Relaxed structures from a DFT study of HCOOH adsorbed on hydroxylated monoclinic HfO2(-111), with 2.3 terminal OH, 2.3 bridging OH and 2.3 H2O per nm²

They can include metastable forms and reference structures, such as a clean host or a free molecule. Learned potentials proposed many of the starting structures, and made any amorphous part.

A slab (CH26Hf36O86), relaxed in r2SCAN+rVV10 with the first 54 atoms held:
149
Lattice="11.8704 0 0 -4.9449 11.0328 0 0 0 28" pbc="T T F"
H 5.781 0.335 5.001
H 0.175 4.016 5.002
H 6.436 7.677 5
H 2.74 1.61 5.149
H 3.403 8.965 5.148
O 3.085 2.509 5.249
H 2.27 3.106 5.204
H 9.008 5.277 5.155
O -2.521 6.178 5.25
H 8.532 6.772 5.204
O 3.746 9.864 5.249
H 2.93 10.46 5.204
O 6.57 0.337 5.549
O 0.965 4.016 5.55
O 7.226 7.679 5.548
H 7.351 2.435 5.778
H 1.745 6.111 5.779
H -3.86 9.795 5.774
O 7.866 3.129 6.224
O 2.26 6.805 6.224
O -3.345 10.486 6.223
O 10.631 0.476 6.784
O 5.026 4.154 6.785
O -0.58 7.831 6.784
O 4.208 0.469 6.934
O -1.397 4.146 6.936
O 4.867 7.824 6.936
Hf 9.511 2.274 7.338
Hf 3.906 5.952 7.338
Hf -1.699 9.63 7.337
Hf 3.778 2.548 7.42
Hf -1.828 6.225 7.42
Hf 4.438 9.903 7.42
O 8.237 0.675 7.487
O 2.632 4.353 7.487
O -2.974 8.031 7.483
Hf 6.253 0.118 7.598
O 1.75 1.951 7.561
Hf 0.649 3.796 7.598
O 8.016 5.628 7.565
Hf 6.913 7.473 7.598
O 2.41 9.307 7.561
Hf 0.501 0.396 7.899
Hf 6.766 4.074 7.9
Hf 1.161 7.751 7.899
O 5.815 2.093 8.199
O 0.21 5.771 8.199
O 6.476 9.449 8.198
O -0.583 2.231 8.48
O 5.682 5.909 8.48
O 0.077 9.586 8.479
O 8.479 3.11 8.806
O 2.873 6.789 8.806
O -2.731 10.466 8.805
O 3.748 2.859 9.462
O -1.864 6.529 9.453
O 4.398 10.209 9.456
O 6.623 0.173 9.842
O 1.015 3.839 9.845
O 7.279 7.517 9.832
O 0.2 0.298 10.025
O 6.471 3.966 10.025
O 0.862 7.648 10.019
Hf 5.463 1.995 10.355
Hf -0.14 5.672 10.356
Hf 6.124 9.349 10.351
O 4.203 0.413 10.571
O -1.401 4.09 10.592
Hf 6 5.971 10.612
O 4.862 7.766 10.584
Hf 0.393 9.652 10.614
Hf -0.271 2.301 10.659
O 9.642 1.683 10.834
Hf 8.522 3.491 10.813
O 4.048 5.351 10.83
Hf 2.904 7.158 10.806
O -1.556 9.042 10.827
Hf -2.704 10.848 10.804
Hf 8.392 0.095 11.038
Hf 2.783 3.775 11.042
Hf -2.818 7.464 11.026
O 1.773 1.812 11.38
O 8.037 5.485 11.383
O 2.427 9.155 11.382
O 7.234 1.949 11.598
O 1.628 5.614 11.569
O -3.978 9.3 11.554
O -1.102 6.584 11.928
O 5.155 10.253 11.932
O 4.51 2.87 11.961
O 6.026 6.355 12.618
O 0.442 10.075 12.623
O -0.247 2.662 12.676
O 3.238 7.227 12.937
O -2.353 10.906 12.928
O 8.868 3.572 12.972
O 2.441 3.687 13.188
O -3.175 7.384 13.158
O 3.068 11.024 13.188
Hf 1.485 1.702 13.503
Hf 7.747 5.399 13.5
Hf 2.152 9.051 13.503
O 0.238 0.124 13.79
Hf 7.627 1.999 13.76
O 6.495 3.83 13.8
Hf 1.99 5.652 13.803
O 0.882 7.504 13.757
Hf -3.612 9.334 13.791
Hf -1.132 6.928 13.948
O 6.28 8.759 13.929
Hf 4.482 3.236 13.975
O 0.013 5.095 13.98
Hf 5.136 10.575 13.954
O 5.684 1.419 14.112
Hf 4.995 7.185 14.094
Hf -0.604 10.866 14.099
Hf -1.27 3.527 14.244
O 9.629 1.554 14.411
O 4.045 5.293 14.456
O -1.564 8.999 14.463
O 3.245 1.627 14.619
O -2.402 5.393 14.593
O 3.875 8.982 14.641
O 0.453 2.533 15.168
O 6.63 6.303 15.197
O 1.004 9.892 15.215
H 7.154 6.973 15.667
H 0.894 3.095 15.816
O -3.91 9.134 15.847
H 1.541 10.47 15.767
O 7.606 2.332 15.931
O 1.744 5.669 15.862
O -0.429 7.029 16.13
O 5.85 10.67 16.132
H 11.157 0.535 16.178
H 8.316 1.758 16.249
O 5.12 3.411 16.182
H 5.457 4.321 16.216
H 0.424 6.476 16.177
H -0.124 7.949 16.176
H 6.656 10.065 16.188
H 5.917 2.844 16.288
O -1.553 3.702 16.443
H 2.536 5.662 16.405
H -3.111 9.14 16.38
H 7.97 3.44 16.59
C 9.567 4.44 17.107
O 8.304 4.303 17.203
H -1.879 5.266 17.69

A slab (CH26Hf36O86), relaxed in r2SCAN+rVV10 with the first 54 atoms held:
149
Lattice="11.8704 0 0 -4.9449 11.0328 0 0 0 28" pbc="T T F"
H 5.781 0.335 5.001
H 0.175 4.016 5.002
H 6.436 7.677 5
H 2.74 1.61 5.149
H 3.403 8.965 5.148
O 3.085 2.509 5.249
H 2.27 3.106 5.204
H 9.008 5.277 5.155
O -2.521 6.178 5.25
H 8.532 6.772 5.204
O 3.746 9.864 5.249
H 2.93 10.46 5.204
O 6.57 0.337 5.549
O 0.965 4.016 5.55
O 7.226 7.679 5.548
H 7.351 2.435 5.778
H 1.745 6.111 5.779
H -3.86 9.795 5.774
O 7.866 3.129 6.224
O 2.26 6.805 6.224
O -3.345 10.486 6.223
O 10.631 0.476 6.784
O 5.026 4.154 6.785
O -0.58 7.831 6.784
O 4.208 0.469 6.934
O -1.397 4.146 6.936
O 4.867 7.824 6.936
Hf 9.511 2.274 7.338
Hf 3.906 5.952 7.338
Hf -1.699 9.63 7.337
Hf 3.778 2.548 7.42
Hf -1.828 6.225 7.42
Hf 4.438 9.903 7.42
O 8.237 0.675 7.487
O 2.632 4.353 7.487
O -2.974 8.031 7.483
Hf 6.253 0.118 7.598
O 1.75 1.951 7.561
Hf 0.649 3.796 7.598
O 8.016 5.628 7.565
Hf 6.913 7.473 7.598
O 2.41 9.307 7.561
Hf 0.501 0.396 7.899
Hf 6.766 4.074 7.9
Hf 1.161 7.751 7.899
O 5.815 2.093 8.199
O 0.21 5.771 8.199
O 6.476 9.449 8.198
O -0.583 2.231 8.48
O 5.682 5.909 8.48
O 0.077 9.586 8.479
O 8.479 3.11 8.806
O 2.873 6.789 8.806
O -2.731 10.466 8.805
O 3.746 2.865 9.457
O -1.862 6.544 9.46
O 4.409 10.225 9.459
O 6.626 0.165 9.841
O 1.018 3.845 9.834
O 7.283 7.524 9.837
O 0.204 0.293 10.024
O 6.47 3.973 10.022
O 0.865 7.652 10.024
Hf 5.465 1.996 10.359
Hf -0.143 5.675 10.356
Hf 6.124 9.35 10.361
O 4.203 0.415 10.571
Hf -0.259 2.296 10.612
O -1.403 4.092 10.57
Hf 5.998 5.979 10.612
O 4.859 7.767 10.558
Hf 0.396 9.658 10.624
Hf 8.513 3.492 10.807
O 4.05 5.365 10.844
Hf 2.905 7.17 10.81
O -1.556 9.041 10.839
Hf -2.699 10.847 10.807
O 9.661 1.683 10.854
Hf 8.398 0.099 11.046
Hf 2.788 3.782 11.038
Hf -2.819 7.463 11.046
O 1.779 1.814 11.382
O 8.03 5.494 11.382
O 2.429 9.169 11.393
O 7.242 1.945 11.57
O 1.626 5.622 11.572
O -3.972 9.295 11.575
O 4.497 2.891 11.941
O -1.11 6.572 11.948
O 5.143 10.202 11.955
O -0.203 2.73 12.61
O 6.051 6.421 12.621
O 0.44 10.071 12.634
O 8.863 3.595 12.938
O 3.251 7.247 12.939
O -2.339 10.929 12.934
O 8.047 0.021 13.206
O 2.436 3.697 13.192
O -3.17 7.365 13.215
Hf 1.501 1.713 13.51
Hf 7.739 5.402 13.5
Hf 2.16 9.077 13.515
O 0.203 0.176 13.639
O 6.488 3.839 13.727
Hf 7.61 2 13.795
Hf 2.006 5.671 13.796
O 0.896 7.518 13.785
Hf -3.58 9.382 13.803
O 5.642 1.431 13.989
Hf 4.478 3.247 13.969
O 0.011 5.115 13.977
Hf -1.115 6.937 13.969
Hf 5.157 10.605 13.986
Hf -1.246 3.507 14.08
Hf 5.014 7.206 14.116
O 6.343 8.79 14.1
Hf -0.603 10.88 14.122
O 9.66 1.647 14.437
O 4.045 5.326 14.446
O -1.526 8.956 14.413
O 3.239 1.657 14.624
O 3.896 8.992 14.635
O 9.458 5.307 14.714
O 0.377 2.609 15.191
O 6.614 6.225 15.197
O 1.04 9.969 15.214
H 0.903 3.254 15.687
H 1.566 10.613 15.709
H 7.184 6.764 15.78
O -3.606 10.041 15.76
O 7.367 2.002 15.856
O 1.727 5.558 15.856
O 5.212 3.415 16.113
H 5.531 4.331 16.135
O -0.405 7.003 16.139
H 6.873 10.456 16.083
O 5.897 10.817 16.091
H 10.954 0.739 16.196
H 6.049 2.849 16.181
H 9.241 5.341 16.212
H 0.435 6.435 16.185
H -0.102 7.919 16.223
H 8.154 2.023 16.406
H 2.52 5.553 16.397
H -3.232 9.428 16.404
O 8.42 7.42 16.968
O 9.202 5.334 17.245
C 8.855 6.515 17.666
H -2.891 6.628 18.752

A slab (CH26Hf36O86), relaxed in r2SCAN+rVV10 with the first 54 atoms held:
149
Lattice="11.8704 0 0 -4.9449 11.0328 0 0 0 28" pbc="T T F"
H 5.781 0.335 5.001
H 0.175 4.016 5.002
H 6.436 7.677 5
H 2.74 1.61 5.149
H 3.403 8.965 5.148
O 3.085 2.509 5.249
H 2.27 3.106 5.204
H 9.008 5.277 5.155
O -2.521 6.178 5.25
H 8.532 6.772 5.204
O 3.746 9.864 5.249
H 2.93 10.46 5.204
O 6.57 0.337 5.549
O 0.965 4.016 5.55
O 7.226 7.679 5.548
H 7.351 2.435 5.778
H 1.745 6.111 5.779
H -3.86 9.795 5.774
O 7.866 3.129 6.224
O 2.26 6.805 6.224
O -3.345 10.486 6.223
O 10.631 0.476 6.784
O 5.026 4.154 6.785
O -0.58 7.831 6.784
O 4.208 0.469 6.934
O -1.397 4.146 6.936
O 4.867 7.824 6.936
Hf 9.511 2.274 7.338
Hf 3.906 5.952 7.338
Hf -1.699 9.63 7.337
Hf 3.778 2.548 7.42
Hf -1.828 6.225 7.42
Hf 4.438 9.903 7.42
O 8.237 0.675 7.487
O 2.632 4.353 7.487
O -2.974 8.031 7.483
Hf 6.253 0.118 7.598
O 1.75 1.951 7.561
Hf 0.649 3.796 7.598
O 8.016 5.628 7.565
Hf 6.913 7.473 7.598
O 2.41 9.307 7.561
Hf 0.501 0.396 7.899
Hf 6.766 4.074 7.9
Hf 1.161 7.751 7.899
O 5.815 2.093 8.199
O 0.21 5.771 8.199
O 6.476 9.449 8.198
O -0.583 2.231 8.48
O 5.682 5.909 8.48
O 0.077 9.586 8.479
O 8.479 3.11 8.806
O 2.873 6.789 8.806
O -2.731 10.466 8.805
O 3.737 2.845 9.457
O -1.87 6.511 9.454
O 4.396 10.2 9.46
O 6.622 0.163 9.842
O 1.003 3.836 9.844
O 7.281 7.506 9.835
O 0.202 0.298 10.024
O 6.473 3.964 10.022
O 0.867 7.652 10.019
Hf 6.128 9.343 10.347
Hf 5.46 1.996 10.358
Hf -0.143 5.67 10.356
O 4.204 0.417 10.6
O -1.398 4.089 10.644
Hf 6.001 5.959 10.612
O 4.87 7.764 10.601
Hf 0.393 9.649 10.612
Hf -0.271 2.297 10.666
O 9.641 1.673 10.813
Hf 8.518 3.469 10.825
O 4.041 5.358 10.8
Hf 2.907 7.161 10.805
O -1.566 9.045 10.801
Hf -2.708 10.85 10.803
Hf 8.393 0.095 11.041
Hf 2.783 3.78 11.032
Hf -2.815 7.464 11.024
O 1.762 1.814 11.398
O 8.048 5.458 11.407
O 2.437 9.161 11.4
O 7.23 1.937 11.585
O 1.626 5.616 11.562
O -3.981 9.302 11.554
O 4.51 2.928 11.932
O -1.078 6.631 11.919
O 5.179 10.261 11.933
O 6.011 6.297 12.621
O 0.418 10.01 12.621
O -0.3 2.585 12.699
O 3.232 7.196 12.926
O -2.381 10.889 12.928
O 8.86 3.487 13.03
O -3.177 7.38 13.14
O 8.081 0.013 13.203
O 2.434 3.685 13.175
Hf 1.453 1.693 13.524
Hf 7.743 5.374 13.515
Hf 2.139 9.055 13.513
Hf 7.546 1.966 13.815
Hf 1.998 5.648 13.796
O 0.908 7.509 13.841
Hf -3.603 9.313 13.792
O 0.241 0.095 13.906
O 5.601 1.417 13.875
O 6.488 3.814 13.855
O 0.008 5.125 13.892
Hf -1.135 6.954 13.941
O 6.279 8.72 13.873
Hf 4.449 3.225 13.963
Hf 5.17 10.466 13.958
Hf 4.988 7.135 14.094
Hf -0.623 10.863 14.083
Hf -1.24 3.617 14.247
O 4.033 5.287 14.485
O -1.568 8.994 14.47
O 9.664 1.528 14.614
O 3.229 1.618 14.616
O -2.384 5.415 14.554
O 3.879 8.927 14.607
O 0.515 2.669 15.144
O 6.66 6.32 15.185
O 1.044 10.017 15.183
H 9.715 1.511 15.611
H 7.177 7.033 15.607
H 1.553 10.71 15.639
H 1.002 3.308 15.685
O 1.677 5.445 15.841
O -3.922 8.939 15.823
O 7.238 1.718 15.855
O 5.127 3.237 16.145
O -0.458 6.97 16.13
H 5.932 2.627 16.187
H 0.333 6.351 16.192
H -0.08 7.857 16.224
H 6.62 9.825 16.222
O 5.735 10.294 16.169
H 5.487 4.128 16.257
O -1.601 3.694 16.38
H 2.465 5.451 16.391
H -3.129 8.923 16.366
H 7.946 1.714 16.513
H 10.686 0.038 16.749
O 9.851 1.676 17.242
C 10.211 2.87 17.334
H -1.388 3.262 18.328

A slab (CH26Hf36O86), relaxed in r2SCAN+rVV10 with the first 54 atoms held:
149
Lattice="11.8704 0 0 -4.9449 11.0328 0 0 0 28" pbc="T T F"
H 5.781 0.335 5.001
H 0.175 4.016 5.002
H 6.436 7.677 5
H 2.74 1.61 5.149
H 3.403 8.965 5.148
O 3.085 2.509 5.249
H 2.27 3.106 5.204
H 9.008 5.277 5.155
O -2.521 6.178 5.25
H 8.532 6.772 5.204
O 3.746 9.864 5.249
H 2.93 10.46 5.204
O 6.57 0.337 5.549
O 0.965 4.016 5.55
O 7.226 7.679 5.548
H 7.351 2.435 5.778
H 1.745 6.111 5.779
H -3.86 9.795 5.774
O 7.866 3.129 6.224
O 2.26 6.805 6.224
O -3.345 10.486 6.223
O 10.631 0.476 6.784
O 5.026 4.154 6.785
O -0.58 7.831 6.784
O 4.208 0.469 6.934
O -1.397 4.146 6.936
O 4.867 7.824 6.936
Hf 9.511 2.274 7.338
Hf 3.906 5.952 7.338
Hf -1.699 9.63 7.337
Hf 3.778 2.548 7.42
Hf -1.828 6.225 7.42
Hf 4.438 9.903 7.42
O 8.237 0.675 7.487
O 2.632 4.353 7.487
O -2.974 8.031 7.483
Hf 6.253 0.118 7.598
O 1.75 1.951 7.561
Hf 0.649 3.796 7.598
O 8.016 5.628 7.565
Hf 6.913 7.473 7.598
O 2.41 9.307 7.561
Hf 0.501 0.396 7.899
Hf 6.766 4.074 7.9
Hf 1.161 7.751 7.899
O 5.815 2.093 8.199
O 0.21 5.771 8.199
O 6.476 9.449 8.198
O -0.583 2.231 8.48
O 5.682 5.909 8.48
O 0.077 9.586 8.479
O 8.479 3.11 8.806
O 2.873 6.789 8.806
O -2.731 10.466 8.805
O 3.733 2.84 9.456
O -1.87 6.504 9.458
O 4.392 10.19 9.46
O 6.619 0.158 9.842
O 1.001 3.837 9.848
O 7.28 7.505 9.836
O 0.201 0.295 10.022
O 6.471 3.962 10.02
O 0.869 7.652 10.019
Hf 6.128 9.341 10.346
Hf 5.458 1.995 10.358
Hf -0.144 5.67 10.363
O 4.208 0.415 10.615
Hf 6 5.957 10.608
O 4.87 7.764 10.612
Hf 0.393 9.646 10.617
Hf -0.272 2.292 10.663
O -1.396 4.087 10.659
O 9.638 1.668 10.799
Hf 8.518 3.463 10.823
O 4.037 5.362 10.796
Hf 2.905 7.164 10.807
O -1.569 9.043 10.792
Hf -2.706 10.849 10.803
Hf 8.39 0.09 11.041
Hf 2.782 3.782 11.032
Hf -2.811 7.461 11.026
O 1.76 1.812 11.398
O 8.046 5.453 11.403
O 2.432 9.161 11.416
O 7.228 1.932 11.581
O 1.628 5.622 11.566
O -3.979 9.301 11.553
O 4.512 2.941 11.925
O -1.068 6.645 11.928
O 5.184 10.271 11.927
O 6 6.277 12.616
O 0.401 9.967 12.635
O -0.316 2.541 12.699
O 3.211 7.207 12.943
O -2.39 10.883 12.929
O 8.852 3.472 13.024
O -3.184 7.368 13.136
O 8.085 0.01 13.203
O 2.429 3.674 13.173
Hf 1.451 1.682 13.527
Hf 7.735 5.365 13.506
Hf 2.127 9.055 13.545
O 5.587 1.411 13.835
Hf 7.534 1.959 13.812
O 0.005 5.098 13.843
Hf 1.989 5.638 13.805
O 6.268 8.709 13.83
Hf -3.607 9.301 13.777
O 0.24 0.08 13.937
O 6.485 3.807 13.867
O 0.904 7.498 13.947
Hf 5.174 10.472 13.948
Hf 4.441 3.216 13.958
Hf -1.128 6.956 13.959
Hf 4.983 7.131 14.082
Hf -0.626 10.852 14.095
Hf -1.241 3.599 14.232
O 4.031 5.282 14.477
O -2.397 5.403 14.54
O -1.586 8.984 14.468
O 9.653 1.536 14.647
O 3.227 1.608 14.617
O 3.886 8.94 14.644
O 0.507 2.665 15.133
O 6.653 6.328 15.181
O 1.069 10.073 15.169
H 9.702 1.515 15.644
H 7.174 7.055 15.579
H 1.559 10.792 15.608
H 0.988 3.293 15.694
O 7.196 1.688 15.843
O 1.684 5.385 15.842
O -3.952 8.897 15.813
O 5.106 3.216 16.142
O 5.805 10.35 16.148
H 5.907 2.595 16.177
H 0.32 6.259 16.197
O -0.619 6.612 16.163
H 6.656 9.798 16.182
H 5.479 4.101 16.256
O -1.56 3.795 16.387
H 2.479 5.389 16.382
H -1.149 5.843 16.434
H -3.158 8.917 16.356
H 7.91 1.736 16.496
H 5.18 9.967 16.77
O 9.614 1.869 17.289
C 10.076 3.014 17.368
H 10.303 3.431 18.363
